Relaxed structures: Fm-3m BaTe(100) on P3221 SiO2(10-11)

4 cells of BaTe(100) on 3 of SiO2(10-11), with [01-1] along [1-10-1]; the film is strained by +4.1% and −2.6% in the plane and +0.1% along its normal. The learned potential PET-MAD placed the film on the substrate, for up to three pairs of terminations. DFT then relaxed up to 6 Å on each side of the interface, with the rest of the substrate held and the rest of the film rigid, and the same atoms of each slab alone.

The interface (24 Ba, 108 O, 54 Si and 24 Te atoms), relaxed in r2SCAN+rVV10:
210
Lattice="-7.311 -6.8404 0 7.311 -6.8404 0 0 0 51.84" pbc="T T F"
O -4.094 -6.699 6.793
O 0.78 -6.699 6.793
O 5.654 -6.699 6.793
O -1.694 -8.196 6.94
O 3.18 -8.196 6.94
O 0.743 -1.355 6.94
Si -2.732 -6.988 7.404
Si 2.142 -6.988 7.404
Si 7.016 -6.988 7.404
O -3.172 -10.364 7.525
O 1.702 -10.364 7.525
O -0.735 -3.524 7.525
Si -1.994 -9.377 7.983
Si 2.88 -9.377 7.983
Si 0.443 -2.537 7.983
O 0.51 -12.634 8.138
O -1.927 -5.794 8.138
O 2.947 -5.794 8.138
Si 0.67 -11.102 8.531
O -0.741 -10.239 8.548
Si -1.767 -4.262 8.531
Si 3.107 -4.262 8.531
O -3.178 -3.399 8.548
O 1.696 -3.399 8.548
O -2.891 -8.199 8.982
O 1.983 -8.199 8.982
O -0.454 -1.358 8.982
O 1.455 -11.072 9.98
O -0.982 -4.232 9.98
O 3.892 -4.232 9.98
Si -3.702 -7.757 10.372
Si 1.172 -7.757 10.372
Si 6.046 -7.757 10.372
O -3.898 -6.143 10.351
O 0.976 -6.143 10.351
O 5.85 -6.143 10.351
O -5.158 -8.42 10.573
O -0.284 -8.42 10.573
O 4.59 -8.42 10.573
Si -4.792 -4.936 10.99
Si 0.082 -4.936 10.99
Si 4.956 -4.936 10.99
O -2.744 -8.309 11.548
O 2.13 -8.309 11.548
O -0.307 -1.468 11.548
O -1.33 -10.636 11.569
O -3.767 -3.795 11.569
O 1.107 -3.795 11.569
Si -1.305 -9.024 11.696
Si 3.569 -9.024 11.696
Si 1.132 -2.183 11.696
O -5.636 -5.576 12.206
O -0.762 -5.576 12.206
O 4.112 -5.576 12.206
O -0.762 -8.64 13.164
O 4.112 -8.64 13.164
O 1.675 -1.8 13.164
Si 1.132 -12.033 13.674
Si -1.305 -5.192 13.674
Si 3.569 -5.192 13.674
O 1.107 -10.421 13.801
O -1.33 -3.581 13.801
O 3.544 -3.581 13.801
O -0.345 -12.648 13.869
O -2.782 -5.807 13.869
O 2.092 -5.807 13.869
Si -4.701 -9.226 14.346
Si 0.173 -9.226 14.346
Si -2.264 -2.385 14.346
O -5.219 -5.804 14.822
O -0.345 -5.804 14.822
O 4.529 -5.804 14.822
O -3.767 -8.031 14.891
O 1.107 -8.031 14.891
O 5.981 -8.031 14.891
Si -3.742 -6.419 15.017
Si 1.132 -6.419 15.017
Si 6.006 -6.419 15.017
O -0.762 -9.812 15.527
O 4.112 -9.812 15.527
O 1.675 -2.971 15.527
O -0.762 -12.876 16.486
O -3.199 -6.035 16.486
O 1.675 -6.035 16.486
Si -1.305 -9.428 16.996
Si 3.569 -9.428 16.996
Si 1.132 -2.588 16.996
O -6.204 -7.816 17.122
O -1.33 -7.816 17.122
O 3.544 -7.816 17.122
O -2.782 -10.043 17.191
O 2.092 -10.043 17.191
O -0.345 -3.202 17.191
Si 0.173 -13.462 17.667
Si -2.264 -6.621 17.667
Si 2.61 -6.621 17.667
O -0.345 -10.04 18.144
O -2.782 -3.2 18.144
O 2.092 -3.2 18.144
O 1.107 -12.267 18.212
O -1.33 -5.426 18.212
O 3.544 -5.426 18.212
Si 1.132 -10.655 18.339
Si -1.305 -3.814 18.339
Si 3.569 -3.814 18.339
O -3.199 -7.207 18.849
O 1.675 -7.207 18.849
O 6.549 -7.207 18.849
O -3.199 -10.271 19.807
O 1.675 -10.271 19.807
O -0.762 -3.431 19.807
Si -3.728 -6.769 20.284
Si 1.13 -6.795 20.318
Si 6.015 -6.815 20.334
O -3.611 -5.155 20.263
O -5.239 -7.307 20.393
O 1.08 -5.189 20.517
O -1.406 -12.055 20.556
O -0.354 -7.377 20.569
O 4.548 -7.423 20.556
Si 2.748 -10.854 20.868
Si 0.194 -3.928 21.002
Si -2.317 -10.82 21.06
O 3.637 -9.655 21.445
O 2.12 -7.413 21.417
O 1.212 -2.755 21.437
O -1.325 -9.625 21.468
O -2.82 -7.404 21.462
O -0.31 -0.598 21.453
Si 1.203 -1.14 21.577
Si 3.57 -8.057 21.672
Si -1.349 -8.027 21.663
O 1.979 -11.597 22.081
O -0.766 -4.291 22.25
O 4.123 -4.36 22.404
O -5.425 -7.569 22.957
O 1.255 -9.352 23.115
O -0.892 -7.764 23.197
O 3.974 -7.758 23.191
Si 1.412 -10.931 23.421
O 0.04 -11.681 23.748
Si -1.239 -4.123 23.778
Si 0.438 -8.266 24.004
O -2.492 -5.123 23.999
Si 3.864 -3.983 23.973
O -3.653 -9.22 24.145
O 1.298 -6.904 24.182
O -1.641 -2.639 24.252
Si -4.915 -8.141 24.38
Si 4.85 -8.081 24.516
O 5.983 -6.909 24.531
O 2.621 -4.785 24.625
O 2.437 -11.098 24.682
O -0.01 -4.59 24.734
Si -0.872 -12.266 24.933
O -2.2 -11.275 24.943
O -4.106 -6.85 25.038
Si 1.259 -5.546 25.041
Si -3.668 -5.279 25.12
O 1.251 -1.913 25.227
O 0.105 -8.958 25.392
O 4.048 -8.079 25.893
Ba -2.027 -8.056 26.338
Ba 2.002 -9.381 27.037
Te 0.211 -12.418 27.149
Ba 0 -2.555 27.122
Te 0.843 -6.116 27.438
Te -2.9 -4.875 27.424
Ba 4.181 -5.803 27.489
Te -4.124 -9.607 28.165
Te 0.908 -9.603 30.736
Ba -6.338 -6.257 30.891
Te 4.495 -6.299 30.908
Ba 0.803 -6.136 31.036
Ba -2.698 -9.646 31.084
Te -2.752 -6.259 31.125
Ba -2.88 -2.885 31.133
Te 0.517 -2.757 31.063
Te -2.842 -9.644 34.502
Ba 0.814 -9.644 34.502
Te -6.497 -6.223 34.502
Ba -2.842 -6.223 34.502
Te 0.814 -6.224 34.502
Ba 4.469 -6.223 34.502
Te -2.842 -2.803 34.502
Ba 0.814 -2.803 34.502
Ba -2.842 -9.644 38.015
Te 0.814 -9.644 38.015
Ba -6.497 -6.223 38.015
Te -2.842 -6.223 38.015
Ba 0.814 -6.224 38.015
Te 4.469 -6.223 38.015
Ba -2.842 -2.803 38.015
Te 0.814 -2.803 38.015
Te -2.843 -9.639 41.506
Ba 0.821 -9.641 41.534
Te -6.499 -6.218 41.506
Ba -2.835 -6.221 41.534
Te 0.812 -6.218 41.506
Ba 4.476 -6.221 41.534
Te -2.843 -2.798 41.506
Ba 0.821 -2.801 41.534
Ba -2.837 -9.642 44.925
Ba -6.492 -6.221 44.925
Ba 0.819 -6.221 44.925
Ba -2.837 -2.801 44.925
Te 0.821 -9.639 45.013
Te -2.835 -6.219 45.013
Te 4.476 -6.219 45.013
Te 0.821 -2.799 45.013

The strained slab of Fm-3m BaTe(100) alone (24 Ba and 24 Te atoms), relaxed in r2SCAN+rVV10:
48
Lattice="-7.311 -6.8404 0 7.311 -6.8404 0 0 0 30.72" pbc="T T F"
Te -2.866 -9.564 6.606
Te -6.521 -6.144 6.606
Te 0.79 -6.144 6.606
Te -2.866 -2.724 6.606
Ba 0.789 -9.566 6.694
Ba -2.867 -6.146 6.694
Ba 4.444 -6.146 6.694
Ba 0.789 -2.726 6.694
Ba -2.868 -9.567 10.084
Te 0.789 -9.565 10.112
Ba -6.524 -6.147 10.084
Te -2.867 -6.145 10.112
Ba 0.787 -6.147 10.084
Te 4.444 -6.145 10.112
Ba -2.868 -2.727 10.084
Te 0.789 -2.724 10.112
Te -2.869 -9.568 13.602
Ba 0.787 -9.568 13.602
Te -6.524 -6.148 13.602
Ba -2.869 -6.148 13.602
Te 0.787 -6.148 13.602
Ba 4.442 -6.148 13.602
Te -2.869 -2.728 13.602
Ba 0.787 -2.728 13.602
Ba -2.869 -9.568 17.116
Te 0.787 -9.568 17.116
Ba -6.524 -6.148 17.116
Te -2.869 -6.148 17.116
Ba 0.787 -6.148 17.116
Te 4.442 -6.148 17.116
Ba -2.869 -2.728 17.116
Te 0.787 -2.728 17.116
Te -2.87 -9.563 20.607
Ba 0.794 -9.566 20.635
Te -6.526 -6.143 20.607
Ba -2.862 -6.145 20.635
Te 0.785 -6.143 20.607
Ba 4.449 -6.145 20.635
Te -2.87 -2.723 20.607
Ba 0.794 -2.725 20.635
Ba -2.864 -9.566 24.026
Ba -6.519 -6.146 24.026
Ba 0.792 -6.146 24.026
Ba -2.864 -2.725 24.026
Te 0.794 -9.563 24.114
Te -2.862 -6.143 24.114
Te 4.449 -6.143 24.114
Te 0.794 -2.723 24.114

The interface (24 Ba, 108 O, 54 Si and 24 Te atoms), relaxed in r2SCAN+rVV10:
210
Lattice="-7.311 -6.8404 0 7.311 -6.8404 0 0 0 53.76" pbc="T T F"
O -0.618 -11.086 6.753
O -3.055 -4.245 6.753
O 1.819 -4.245 6.753
Si -1.241 -10.576 8.046
Si -3.678 -3.736 8.046
Si 1.196 -3.736 8.046
O -1.223 -8.845 8.245
O 3.651 -8.845 8.245
O 1.214 -2.004 8.245
O -2.802 -10.886 8.434
O 2.072 -10.886 8.434
O -0.365 -4.046 8.434
Si -1.845 -7.809 9.208
Si 3.029 -7.809 9.208
Si 0.592 -0.969 9.208
O -6.16 -6.359 9.304
O -1.286 -6.359 9.304
O 3.588 -6.359 9.304
O -0.416 -11.012 9.442
O -2.853 -4.172 9.442
O 2.021 -4.172 9.442
Si 1.095 -11.535 9.495
Si -1.342 -4.695 9.495
Si 3.532 -4.695 9.495
O -3.141 -8.167 10.051
O 1.733 -8.167 10.051
O -0.704 -1.326 10.051
O 1.631 -11.27 11.003
O -0.806 -4.429 11.003
O 4.068 -4.429 11.003
Si -3.751 -7.775 11.525
Si 1.123 -7.775 11.525
Si 5.997 -7.775 11.525
O -5.261 -8.377 11.62
O -0.387 -8.377 11.62
O 4.487 -8.377 11.62
O -3.767 -6.181 11.628
O 1.107 -6.181 11.628
O 5.981 -6.181 11.628
Si -4.716 -4.979 12.154
Si 0.158 -4.979 12.154
Si 5.032 -4.979 12.154
O -2.799 -8.429 12.64
O 2.075 -8.429 12.64
O -0.362 -1.588 12.64
O -1.33 -10.636 12.699
O -3.767 -3.795 12.699
O 1.107 -3.795 12.699
Si -1.305 -9.024 12.826
Si 3.569 -9.024 12.826
Si 1.132 -2.183 12.826
O -5.636 -5.576 13.336
O -0.762 -5.576 13.336
O 4.112 -5.576 13.336
O -0.762 -8.64 14.294
O 4.112 -8.64 14.294
O 1.675 -1.8 14.294
Si 1.132 -12.033 14.804
Si -1.305 -5.192 14.804
Si 3.569 -5.192 14.804
O 1.107 -10.421 14.931
O -1.33 -3.581 14.931
O 3.544 -3.581 14.931
O -0.345 -12.648 14.999
O -2.782 -5.807 14.999
O 2.092 -5.807 14.999
Si -4.701 -9.226 15.476
Si 0.173 -9.226 15.476
Si -2.264 -2.385 15.476
O -3.767 -8.031 16.021
O 1.107 -8.031 16.021
O 5.981 -8.031 16.021
O -5.219 -5.804 15.952
O -0.345 -5.804 15.952
O 4.529 -5.804 15.952
Si -3.742 -6.419 16.147
Si 1.132 -6.419 16.147
Si 6.006 -6.419 16.147
O -0.762 -9.812 16.657
O 4.112 -9.812 16.657
O 1.675 -2.971 16.657
O -0.762 -12.876 17.616
O -3.199 -6.035 17.616
O 1.675 -6.035 17.616
Si -1.305 -9.428 18.126
Si 3.569 -9.428 18.126
Si 1.132 -2.588 18.126
O -2.782 -10.043 18.321
O 2.092 -10.043 18.321
O -6.204 -7.816 18.252
O -1.33 -7.816 18.252
O 3.544 -7.816 18.252
O -0.345 -3.202 18.321
Si 0.173 -13.462 18.797
Si -2.264 -6.621 18.797
Si 2.61 -6.621 18.797
O 1.107 -12.267 19.342
O -0.345 -10.04 19.274
O -1.33 -5.426 19.342
O 3.544 -5.426 19.342
O -2.782 -3.2 19.274
O 2.092 -3.2 19.274
Si 1.132 -10.655 19.469
Si -1.305 -3.814 19.469
Si 3.569 -3.814 19.469
O -3.199 -7.207 19.979
O 1.675 -7.207 19.979
O 6.549 -7.207 19.979
O -3.199 -10.271 20.937
O 1.675 -10.271 20.937
O -0.762 -3.431 20.937
Si -3.808 -6.776 21.409
Si 1.121 -6.769 21.436
Si 5.946 -6.754 21.395
O -1.274 -12.009 21.547
O 4.485 -7.372 21.497
O -5.344 -7.303 21.486
O 1.19 -5.155 21.471
O -3.727 -5.188 21.574
O -0.414 -7.258 21.676
Si -2.218 -10.802 22.11
Si 2.636 -10.81 22.128
Si 0.238 -4.006 22.062
O -1.268 -9.567 22.478
O 3.613 -9.592 22.513
O 1.144 -2.736 22.479
O 2.094 -7.381 22.562
Si 3.56 -8.002 22.696
O -2.965 -7.486 22.75
Si 1.156 -1.166 22.701
O -0.454 -0.551 22.757
Si -1.213 -8.014 22.876
O 1.759 -11.369 23.33
O -0.647 -4.582 23.258
O 4.211 -4.535 23.308
O -5.369 -7.63 24.038
O 4.384 -7.58 24.025
O -0.843 -7.685 24.348
Si -3.787 -7.757 24.421
Si 5.914 -7.723 24.452
O -0.839 -2.353 24.591
O -3.373 -9.247 24.738
O 1.358 -9.166 24.73
Si -1.133 -3.973 24.683
Si 1.291 -10.769 24.809
Si 3.726 -4.04 24.804
O -2.701 -4.189 24.865
O -0.237 -11.25 24.983
O 2.181 -4.382 24.973
O -3.387 -6.618 25.394
O 1.24 -6.737 25.505
O 6.37 -6.75 25.573
Si 0.325 -8.13 25.691
O 2.259 -11.485 25.881
O 4.663 -4.754 25.876
O -0.25 -4.546 25.865
Si -3.486 -5.072 26.034
Si 1.263 -5.234 26.082
Si -1.082 -12.006 26.169
O -2.834 -5.002 27.435
O -0.635 -11.842 27.641
O 1.631 -4.966 27.566
Ba -0.651 -3.535 28.556
Ba -0.486 -9.695 29.141
Te -3.967 -9.414 29.409
Te 3.001 -9.425 29.449
Ba -4.02 -6.035 29.541
Ba 2.931 -5.993 29.478
Te -0.572 -6.444 29.909
Te 6.777 -7.135 30.062
Te -0.532 -2.183 32.184
Ba -4.07 -9.203 32.809
Ba 2.998 -9.197 32.839
Te -0.531 -9.222 33.048
Te -4.197 -5.771 33.087
Ba -0.542 -5.793 33.062
Te 3.098 -5.768 33.074
Ba -0.556 -12.527 33.154
Te -0.542 -12.591 36.527
Te -4.198 -9.17 36.527
Ba -0.542 -9.17 36.527
Te 3.113 -9.17 36.527
Ba -4.198 -5.75 36.527
Te -0.542 -5.75 36.527
Ba 3.113 -5.75 36.527
Ba -0.542 -2.33 36.527
Ba -0.542 -12.591 40.041
Ba -4.198 -9.17 40.041
Te -0.542 -9.17 40.041
Ba 3.113 -9.17 40.041
Te -4.198 -5.75 40.041
Ba -0.542 -5.75 40.041
Te 3.113 -5.75 40.041
Te -0.542 -2.33 40.041
Te -0.544 -12.585 43.532
Te -4.199 -9.165 43.532
Te 3.112 -9.165 43.532
Te -0.544 -5.745 43.532
Ba -0.536 -9.168 43.56
Ba -4.191 -5.748 43.56
Ba 3.12 -5.748 43.56
Ba -0.536 -2.328 43.56
Ba -0.537 -12.588 46.951
Ba -4.193 -9.168 46.951
Te -0.536 -9.166 47.039
Ba 3.118 -9.168 46.951
Te -4.191 -5.746 47.039
Ba -0.537 -5.748 46.951
Te 3.12 -5.746 47.039
Te -0.536 -2.325 47.039
